Relaxed surfaces of Mn8Sn4Ca3LaSb4K4 (P4mm)

Miller indices refer to the conventional cell with roughly a = 6.5 Å, c = 15.8 Å. A slab's termination, or an adsorbate's site, needn't be the most stable one. Unless it was free, the lattice is the bulk crystal's, which may come from another functional.

A (001) slab (3 Ca, 4 K, 1 La, 8 Mn, 4 Sb and 4 Sn atoms, net moment 0.1 μB), relaxed in r2SCAN with the first 8 atoms held:
24
Lattice="6.4716 0 0 -0.0203 6.4716 0 0 0 28.8737" pbc="T T F"
Sn 0 0 12.385
Sn 3.226 3.236 12.384
Ca 3.236 0 13.124
Ca -0.01 3.236 13.124
La 0 0 15.748
Ca 3.226 3.236 15.694
Sn 3.236 0 16.483
Sn -0.01 3.236 16.483
K 0 0 7.824
K 3.226 3.236 7.817
Sb 3.236 0 9.125
Sb -0.01 3.236 9.125
Mn 1.616 1.621 10.706
Mn 4.846 1.621 10.71
Mn 1.606 4.851 10.71
Mn 4.835 4.85 10.706
Mn 1.635 1.64 18.16
Mn 4.824 1.643 18.167
Mn 1.628 4.829 18.167
Mn 4.816 4.831 18.16
Sb 0 0 19.692
Sb 3.226 3.236 19.779
K 3.236 0 21.061
K -0.01 3.236 21.061
